Relaxed structures from a DFT study of Ti on Mo's site at the 1/2⟨111⟩ edge dislocation in Mo (Im-3m)

They can include metastable forms and reference structures, such as a clean host or a free molecule. Learned potentials proposed many of the starting structures, and made any amorphous part.

The defect in the dipole's cell (Mo608Ti), relaxed in PBEsol with the first 429 atoms held:
609
Lattice="39.4671 0 0 0.48 30.9928 -2.5555 0 0 7.6665" pbc="T T T"
Mo 0.737 15.525 -1.279
Mo 19.166 15.548 -1.276
Mo 3.352 15.666 -1.283
Mo 16.553 15.688 -1.271
Mo 5.978 15.79 -1.285
Mo 13.926 15.808 -1.269
Mo 8.623 15.868 -1.281
Mo 11.278 15.875 -1.274
Mo 0.596 20.058 -1.292
Mo 3.249 20.169 -1.292
Mo 16.651 20.191 -1.264
Mo 5.921 20.255 -1.288
Mo 8.605 20.305 -1.281
Mo 11.294 20.31 -1.274
Mo 13.979 20.27 -1.267
Mo 39.84 24.508 -1.276
Mo 3.116 24.606 -1.279
Mo 16.776 24.633 -1.279
Mo 5.853 24.684 -1.278
Mo 8.585 24.732 -1.278
Mo 11.314 24.739 -1.277
Mo 14.043 24.704 -1.277
Mo 36.798 28.696 -1.271
Mo 39.632 28.833 -1.274
Mo 19.711 28.874 -1.284
Mo 2.982 28.958 -1.275
Mo 16.897 29.002 -1.282
Mo 5.782 29.067 -1.276
Mo 8.563 29.141 -1.276
Mo 14.105 29.103 -1.283
Mo 11.332 29.156 -1.281
Mo 7.921 9.15 -0.061
Mo 0.536 0.027 -0.001
Mo 17.433 0.123 -0.001
Mo 3.369 0.162 -0.002
Mo 6.193 0.287 -0.003
Mo 14.602 0.259 -0.001
Mo 8.998 0.365 -0.001
Mo 11.792 0.355 -0.001
Mo 26 4.092 0.002
Mo 28.751 4.053 -0.001
Mo 31.499 4.063 -0.003
Mo 34.255 4.121 -0.004
Mo 23.237 4.174 0.003
Mo 37.024 4.211 -0.005
Mo 0.342 4.321 -0.009
Mo 20.457 4.281 0.006
Mo 3.151 4.448 -0.015
Mo 17.654 4.41 0.012
Mo 6.005 4.602 -0.018
Mo 14.806 4.567 0.015
Mo 11.882 4.737 0
Mo 8.942 4.756 -0.001
Mo 26.061 8.509 -0.007
Mo 28.769 8.474 -0.003
Mo 31.477 8.481 0.001
Mo 34.185 8.527 0.005
Mo 23.36 8.578 -0.009
Mo 36.887 8.604 0.007
Mo 20.668 8.673 -0.008
Mo 39.581 8.703 0.005
Mo 2.783 8.817 0
Mo 17.996 8.785 -0.003
Mo 15.368 8.926 0.015
Mo 5.402 8.957 -0.021
Mo 10.372 9.237 0.008
Mo 36.768 13.08 0.011
Mo 20.845 13.179 -0.012
Mo 39.395 13.207 0.009
Mo 2.541 13.349 0.006
Mo 18.233 13.32 -0.008
Mo 5.145 13.5 0.004
Mo 15.631 13.474 -0.004
Mo 7.76 13.626 0.002
Mo 13.021 13.609 -0.001
Mo 10.391 13.67 0
Mo 39.271 17.75 -0.011
Mo 2.426 17.883 -0.013
Mo 5.066 17.995 -0.012
Mo 15.719 17.981 0.014
Mo 7.724 18.072 -0.007
Mo 10.396 18.096 0.002
Mo 13.065 18.064 0.01
Mo 39.064 22.264 -0.007
Mo 2.286 22.367 -0.008
Mo 15.813 22.448 0.007
Mo 4.986 22.452 -0.007
Mo 7.693 22.509 -0.004
Mo 10.401 22.529 0.001
Mo 13.109 22.507 0.004
Mo 38.8 26.642 0.008
Mo 2.124 26.756 0.004
Mo 4.898 26.854 0.002
Mo 7.657 26.924 0.001
Mo 10.407 26.95 0
Mo 13.156 26.926 -0.003
Mo 15.914 26.857 -0.004
Mo 35.763 30.797 -0.001
Mo 21.696 30.924 -0.001
Mo 38.594 30.931 -0.001
Mo 12.836 9.119 0.058
Mo 4.847 6.682 1.25
Mo 7.726 6.818 1.226
Mo 30.587 1.847 1.276
Mo 25.041 1.926 1.281
Mo 27.819 1.855 1.279
Mo 33.362 1.905 1.274
Mo 22.242 2.038 1.281
Mo 36.157 2.006 1.274
Mo 38.969 2.127 1.272
Mo 19.421 2.17 1.283
Mo 2.33 2.26 1.269
Mo 16.58 2.319 1.285
Mo 5.179 2.408 1.269
Mo 8.033 2.543 1.271
Mo 13.721 2.477 1.281
Mo 10.875 2.571 1.279
Mo 25.12 6.316 1.276
Mo 27.85 6.268 1.276
Mo 30.578 6.262 1.276
Mo 33.309 6.298 1.277
Mo 22.385 6.396 1.278
Mo 36.044 6.367 1.277
Mo 19.643 6.496 1.283
Mo 38.785 6.46 1.275
Mo 2.066 6.567 1.267
Mo 16.886 6.612 1.296
Mo 14.068 6.742 1.31
Mo 11.056 6.852 1.3
Mo 27.882 10.699 1.27
Mo 30.571 10.69 1.277
Mo 33.258 10.725 1.284
Mo 22.534 10.842 1.262
Mo 25.2 10.752 1.264
Mo 35.934 10.801 1.29
Mo 38.594 10.906 1.29
Mo 1.764 11.03 1.288
Mo 19.887 10.957 1.265
Mo 17.268 11.093 1.27
Mo 4.369 11.178 1.281
Mo 14.681 11.264 1.281
Mo 6.945 11.353 1.271
Mo 12.107 11.42 1.286
Mo 9.524 11.462 1.274
Mo 38.463 15.43 1.279
Mo 1.608 15.573 1.275
Mo 17.425 15.642 1.284
Mo 4.225 15.71 1.271
Mo 6.857 15.822 1.271
Mo 14.804 15.772 1.287
Mo 9.509 15.879 1.276
Mo 12.163 15.86 1.284
Mo 1.477 20.097 1.264
Mo 4.138 20.201 1.263
Mo 14.872 20.248 1.29
Mo 6.814 20.276 1.27
Mo 9.502 20.311 1.276
Mo 12.19 20.302 1.284
Mo 1.288 24.542 1.279
Mo 4.029 24.635 1.277
Mo 6.765 24.704 1.276
Mo 9.495 24.739 1.278
Mo 12.223 24.732 1.278
Mo 14.953 24.684 1.278
Mo 37.745 28.743 1.284
Mo 1.106 28.876 1.282
Mo 3.917 28.997 1.28
Mo 17.833 28.961 1.272
Mo 6.712 29.097 1.28
Mo 12.255 29.145 1.275
Mo 15.033 29.074 1.272
Mo 9.486 29.154 1.278
Mo 37.95 4.246 2.55
Mo 1.275 4.361 2.545
Mo 4.096 4.495 2.539
Mo 6.971 4.659 2.537
Mo 26.964 8.493 2.55
Mo 21.564 8.639 2.547
Mo 24.26 8.552 2.547
Mo 6.254 9.014 2.521
Mo 8.748 9.203 2.507
Mo 19.102 13.271 2.546
Mo 0.676 17.796 2.544
Mo 3.303 17.923 2.542
Mo 5.95 18.025 2.544
Mo 0.491 22.3 2.548
Mo 3.185 22.398 2.547
Mo 5.887 22.475 2.549
Mo 1.48 0.072 2.554
Mo 18.378 0.075 2.554
Mo 4.312 0.206 2.554
Mo 15.544 0.216 2.554
Mo 7.13 0.321 2.553
Mo 12.727 0.331 2.556
Mo 9.93 0.373 2.554
Mo 24.16 4.143 2.558
Mo 26.917 4.074 2.557
Mo 29.666 4.051 2.554
Mo 32.417 4.078 2.552
Mo 35.176 4.148 2.552
Mo 21.386 4.243 2.561
Mo 18.592 4.365 2.566
Mo 15.761 4.51 2.57
Mo 12.871 4.684 2.567
Mo 9.923 4.78 2.555
Mo 29.671 8.472 2.554
Mo 32.38 8.492 2.558
Mo 35.087 8.55 2.561
Mo 37.787 8.635 2.562
Mo 1.008 8.739 2.56
Mo 18.882 8.746 2.551
Mo 3.665 8.86 2.552
Mo 16.235 8.876 2.562
Mo 13.665 9.045 2.599
Mo 11.18 9.222 2.593
Mo 35.006 13.008 2.566
Mo 37.646 13.12 2.566
Mo 0.801 13.253 2.564
Mo 3.409 13.399 2.561
Mo 16.498 13.422 2.551
Mo 6.015 13.547 2.559
Mo 13.892 13.569 2.553
Mo 8.635 13.652 2.557
Mo 11.269 13.661 2.556
Mo 16.6 17.945 2.569
Mo 13.952 18.041 2.567
Mo 8.614 18.086 2.55
Mo 11.287 18.092 2.56
Mo 16.712 22.421 2.562
Mo 8.596 22.52 2.553
Mo 11.304 22.526 2.557
Mo 14.012 22.491 2.56
Mo 39.732 26.682 2.562
Mo 3.05 26.791 2.558
Mo 16.837 26.826 2.55
Mo 5.819 26.882 2.557
Mo 8.574 26.938 2.556
Mo 11.323 26.948 2.554
Mo 14.074 26.907 2.552
Mo 36.706 30.841 2.555
Mo 39.539 30.976 2.555
Mo 28.742 1.844 3.833
Mo 25.969 1.896 3.836
Mo 31.511 1.86 3.83
Mo 34.292 1.935 3.829
Mo 23.177 1.997 3.836
Mo 37.092 2.045 3.829
Mo 20.364 2.124 3.837
Mo 0.443 2.17 3.827
Mo 3.277 2.308 3.824
Mo 17.53 2.267 3.84
Mo 14.674 2.425 3.839
Mo 6.132 2.458 3.825
Mo 8.98 2.568 3.826
Mo 11.822 2.555 3.837
Mo 26.031 6.296 3.831
Mo 28.759 6.262 3.831
Mo 31.488 6.269 3.831
Mo 34.22 6.318 3.832
Mo 23.297 6.366 3.832
Mo 36.957 6.397 3.832
Mo 0.233 6.494 3.828
Mo 20.558 6.461 3.835
Mo 2.987 6.605 3.816
Mo 17.809 6.572 3.845
Mo 5.788 6.724 3.801
Mo 8.73 6.847 3.791
Mo 26.093 10.73 3.821
Mo 28.778 10.691 3.827
Mo 31.467 10.697 3.834
Mo 34.152 10.747 3.842
Mo 23.421 10.809 3.817
Mo 36.823 10.834 3.845
Mo 20.767 10.916 3.819
Mo 39.476 10.945 3.845
Mo 18.138 11.045 3.824
Mo 2.636 11.076 3.842
Mo 5.231 11.236 3.833
Mo 15.54 11.203 3.832
Mo 7.805 11.399 3.826
Mo 12.967 11.376 3.841
Mo 10.387 11.468 3.835
Mo 39.334 15.478 3.833
Mo 2.48 15.62 3.828
Mo 18.296 15.595 3.837
Mo 15.679 15.732 3.841
Mo 5.101 15.752 3.825
Mo 7.739 15.848 3.828
Mo 13.045 15.837 3.841
Mo 10.394 15.881 3.835
Mo 39.184 20.016 3.82
Mo 2.362 20.134 3.819
Mo 5.028 20.23 3.821
Mo 15.762 20.221 3.846
Mo 7.709 20.293 3.827
Mo 10.398 20.313 3.834
Mo 13.085 20.288 3.841
Mo 38.925 24.473 3.838
Mo 2.202 24.575 3.833
Mo 4.942 24.661 3.832
Mo 7.675 24.72 3.832
Mo 10.405 24.741 3.833
Mo 13.133 24.72 3.833
Mo 15.864 24.66 3.832
Mo 38.689 28.789 3.839
Mo 2.045 28.918 3.836
Mo 18.771 28.919 3.827
Mo 4.851 29.034 3.835
Mo 15.964 29.04 3.828
Mo 7.638 29.122 3.835
Mo 13.179 29.128 3.829
Mo 10.409 29.159 3.832
Mo 15.018 6.695 3.86
Mo 12.106 6.833 3.881
Mo 19.324 0.027 5.11
Mo 2.425 0.117 5.11
Mo 5.254 0.248 5.109
Mo 16.488 0.17 5.109
Mo 8.065 0.348 5.109
Mo 13.663 0.298 5.111
Mo 10.86 0.369 5.109
Mo 25.081 4.116 5.113
Mo 27.834 4.061 5.111
Mo 30.582 4.054 5.108
Mo 33.335 4.097 5.107
Mo 22.313 4.207 5.115
Mo 36.099 4.179 5.106
Mo 19.526 4.322 5.119
Mo 38.878 4.283 5.103
Mo 2.211 4.403 5.099
Mo 5.047 4.546 5.093
Mo 16.71 4.458 5.126
Mo 13.843 4.626 5.127
Mo 7.948 4.712 5.099
Mo 10.895 4.772 5.108
Mo 25.16 8.528 5.103
Mo 27.866 8.482 5.106
Mo 30.574 8.474 5.11
Mo 33.283 8.508 5.114
Mo 22.462 8.607 5.102
Mo 35.988 8.576 5.117
Mo 19.774 8.708 5.104
Mo 38.685 8.668 5.117
Mo 1.898 8.776 5.114
Mo 17.114 8.829 5.112
Mo 4.54 8.907 5.101
Mo 14.512 8.981 5.139
Mo 7.095 9.082 5.061
Mo 9.574 9.234 5.087
Mo 35.888 13.042 5.121
Mo 19.972 13.224 5.099
Mo 38.521 13.163 5.121
Mo 1.672 13.3 5.119
Mo 4.277 13.45 5.115
Mo 17.365 13.37 5.104
Mo 14.762 13.523 5.107
Mo 6.886 13.59 5.114
Mo 12.146 13.64 5.111
Mo 9.513 13.667 5.112
Mo 38.4 17.703 5.101
Mo 1.55 17.84 5.099
Mo 17.478 17.906 5.124
Mo 4.184 17.96 5.098
Mo 14.837 18.013 5.123
Mo 6.836 18.051 5.101
Mo 9.504 18.094 5.109
Mo 12.177 18.081 5.118
Mo 1.388 22.334 5.103
Mo 4.085 22.426 5.103
Mo 6.79 22.494 5.105
Mo 9.499 22.527 5.11
Mo 12.207 22.519 5.113
Mo 14.913 22.471 5.117
Mo 37.864 26.6 5.121
Mo 1.196 26.72 5.116
Mo 3.974 26.824 5.113
Mo 17.761 26.792 5.105
Mo 6.739 26.905 5.112
Mo 9.491 26.947 5.111
Mo 12.239 26.94 5.108
Mo 14.993 26.884 5.107
Mo 34.821 30.755 5.111
Mo 37.65 30.886 5.111
Mo 20.75 30.972 5.11
Mo 12.011 9.179 5.168
Mo 6.746 6.771 6.35
Mo 29.665 1.842 6.388
Mo 26.895 1.872 6.391
Mo 32.435 1.88 6.385
Mo 24.11 1.959 6.391
Mo 35.223 1.969 6.385
Mo 21.304 2.08 6.392
Mo 38.03 2.085 6.383
Mo 1.385 2.214 6.382
Mo 18.477 2.218 6.394
Mo 4.227 2.357 6.38
Mo 15.628 2.372 6.396
Mo 7.084 2.505 6.384
Mo 12.77 2.521 6.391
Mo 9.927 2.575 6.386
Mo 24.209 6.34 6.387
Mo 26.94 6.28 6.386
Mo 29.668 6.26 6.387
Mo 32.398 6.281 6.387
Mo 35.132 6.341 6.387
Mo 21.472 6.427 6.389
Mo 37.871 6.428 6.387
Mo 1.149 6.53 6.381
Mo 18.727 6.533 6.397
Mo 3.913 6.644 6.367
Mo 15.956 6.653 6.412
Mo 13.098 6.794 6.433
Mo 9.837 6.851 6.375
Mo 26.987 10.712 6.378
Mo 29.674 10.688 6.385
Mo 32.363 10.709 6.392
Mo 24.31 10.779 6.374
Mo 35.044 10.772 6.399
Mo 21.649 10.878 6.373
Mo 37.71 10.868 6.401
Mo 0.888 10.987 6.401
Mo 19.011 11 6.377
Mo 3.505 11.125 6.396
Mo 16.403 11.146 6.383
Mo 6.089 11.297 6.385
Mo 13.826 11.325 6.396
Mo 8.665 11.438 6.381
Mo 11.248 11.452 6.396
Mo 37.592 15.383 6.391
Mo 29.676 19.542 -1.285
Mo 27.106 19.619 -1.285
Mo 32.264 19.599 -1.272
Mo 24.538 19.798 -1.276
Mo 34.839 19.767 -1.281
Mo 37.436 19.927 -1.288
Mo 21.939 19.955 -1.27
Mo 19.307 20.083 -1.266
Mo 27.949 24.174 -1.326
Mo 25.059 24.305 -1.304
Mo 22.269 24.424 -1.293
Mo 37.085 24.398 -1.263
Mo 19.517 24.537 -1.282
Mo 28.252 28.444 -1.285
Mo 31.094 28.434 -1.274
Mo 33.942 28.542 -1.272
Mo 25.401 28.574 -1.284
Mo 22.544 28.731 -1.286
Mo 31.324 24.15 -1.232
Mo 34.281 24.276 -1.248
Mo 28.785 12.908 -0.007
Mo 31.458 12.915 0.003
Mo 26.12 12.96 -0.013
Mo 34.122 12.976 0.009
Mo 23.471 13.053 -0.015
Mo 28.808 17.337 0
Mo 31.435 17.35 -0.002
Mo 26.184 17.439 -0.004
Mo 34.057 17.454 -0.005
Mo 23.576 17.578 0.002
Mo 36.662 17.604 -0.007
Mo 20.972 17.729 0.008
Mo 18.354 17.864 0.012
Mo 28.898 21.792 -0.045
Mo 31.324 21.792 0.049
Mo 26.425 21.954 -0.048
Mo 33.816 21.987 0.03
Mo 23.847 22.123 -0.007
Mo 36.406 22.142 0.003
Mo 21.197 22.253 0
Mo 18.509 22.359 0.007
Mo 30.149 26.222 -0.002
Mo 27.202 26.314 -0.022
Mo 33.099 26.339 0.014
Mo 24.313 26.489 -0.018
Mo 35.977 26.507 0.015
Mo 21.483 26.633 -0.013
Mo 18.688 26.755 -0.007
Mo 30.145 30.628 -0.002
Mo 27.348 30.67 -0.003
Mo 32.945 30.68 0
Mo 24.529 30.785 -0.002
Mo 26.002 24.26 1.245
Mo 27.908 15.145 1.27
Mo 30.564 15.12 1.278
Mo 25.267 15.226 1.267
Mo 33.214 15.18 1.284
Mo 35.846 15.293 1.283
Mo 22.647 15.358 1.27
Mo 20.036 15.499 1.277
Mo 30.55 19.536 1.276
Mo 27.967 19.581 1.27
Mo 33.128 19.648 1.282
Mo 25.391 19.733 1.278
Mo 35.702 19.824 1.273
Mo 22.808 19.907 1.284
Mo 20.187 20.042 1.288
Mo 38.308 19.973 1.265
Mo 17.54 20.158 1.291
Mo 29.006 24.16 1.253
Mo 32.34 24.182 1.328
Mo 35.224 24.319 1.304
Mo 23.19 24.385 1.257
Mo 38.006 24.436 1.287
Mo 20.431 24.501 1.271
Mo 17.69 24.603 1.275
Mo 29.198 28.431 1.273
Mo 26.352 28.527 1.273
Mo 32.039 28.457 1.282
Mo 34.894 28.592 1.284
Mo 23.493 28.681 1.269
Mo 20.653 28.828 1.27
Mo 27.007 12.935 2.545
Mo 24.353 13.019 2.54
Mo 21.719 13.135 2.542
Mo 34.926 17.502 2.55
Mo 37.531 17.654 2.547
Mo 29.697 21.773 2.543
Mo 27.236 21.882 2.488
Mo 24.711 22.073 2.538
Mo 25.269 26.435 2.535
Mo 22.421 26.588 2.541
Mo 19.618 26.716 2.547
Mo 29.676 12.906 2.552
Mo 32.349 12.929 2.561
Mo 29.678 17.335 2.557
Mo 27.051 17.388 2.552
Mo 32.311 17.376 2.553
Mo 24.444 17.528 2.555
Mo 21.841 17.679 2.561
Mo 19.228 17.821 2.566
Mo 32.15 21.849 2.611
Mo 34.667 22.044 2.577
Mo 22.082 22.213 2.558
Mo 37.289 22.186 2.552
Mo 19.408 22.326 2.56
Mo 31.131 26.245 2.553
Mo 28.189 26.27 2.551
Mo 34.066 26.397 2.572
Mo 36.922 26.554 2.568
Mo 28.283 30.647 2.554
Mo 31.077 30.636 2.554
Mo 25.472 30.74 2.553
Mo 33.881 30.714 2.556
Mo 22.641 30.876 2.554
Mo 28.793 15.126 3.828
Mo 31.447 15.135 3.835
Mo 26.146 15.193 3.823
Mo 34.094 15.212 3.839
Mo 23.518 15.31 3.825
Mo 36.719 15.337 3.837
Mo 20.906 15.452 3.83
Mo 28.829 19.548 3.824
Mo 31.407 19.564 3.836
Mo 26.257 19.681 3.832
Mo 33.982 19.706 3.837
Mo 23.674 19.851 3.837
Mo 36.566 19.878 3.825
Mo 21.066 20.001 3.844
Mo 18.424 20.121 3.846
Mo 30.201 24.146 3.841
Mo 26.979 24.206 3.789
Mo 24.12 24.347 3.806
Mo 21.35 24.462 3.825
Mo 18.601 24.571 3.83
Mo 30.147 28.426 3.834
Mo 27.303 28.481 3.827
Mo 32.99 28.495 3.837
Mo 24.444 28.629 3.825
Mo 35.847 28.644 3.84
Mo 21.597 28.78 3.826
Mo 33.32 24.226 3.875
Mo 36.159 24.359 3.854
Ti 28.072 21.827 5.04
Mo 27.895 12.92 5.102
Mo 30.568 12.906 5.111
Mo 25.235 12.987 5.097
Mo 33.235 12.951 5.119
Mo 22.595 13.095 5.096
Mo 30.559 17.333 5.111
Mo 27.927 17.358 5.11
Mo 33.185 17.412 5.107
Mo 25.309 17.473 5.109
Mo 22.709 17.63 5.115
Mo 35.795 17.553 5.105
Mo 20.1 17.775 5.12
Mo 30.499 21.764 5.131
Mo 25.575 22.018 5.079
Mo 35.534 22.095 5.12
Mo 22.979 22.169 5.108
Mo 38.171 22.226 5.106
Mo 20.3 22.29 5.115
Mo 17.613 22.391 5.117
Mo 29.177 26.234 5.108
Mo 32.12 26.284 5.119
Mo 26.225 26.378 5.087
Mo 23.365 26.541 5.095
Mo 35.025 26.454 5.126
Mo 20.548 26.675 5.101
Mo 29.214 30.632 5.11
Mo 26.411 30.702 5.109
Mo 32.009 30.653 5.111
Mo 23.587 30.828 5.11
Mo 32.965 21.917 5.162
Mo 29.678 15.12 6.386
Mo 27.026 15.164 6.38
Mo 32.333 15.153 6.393
Mo 24.394 15.271 6.379
Mo 34.971 15.251 6.395
Mo 21.776 15.404 6.384
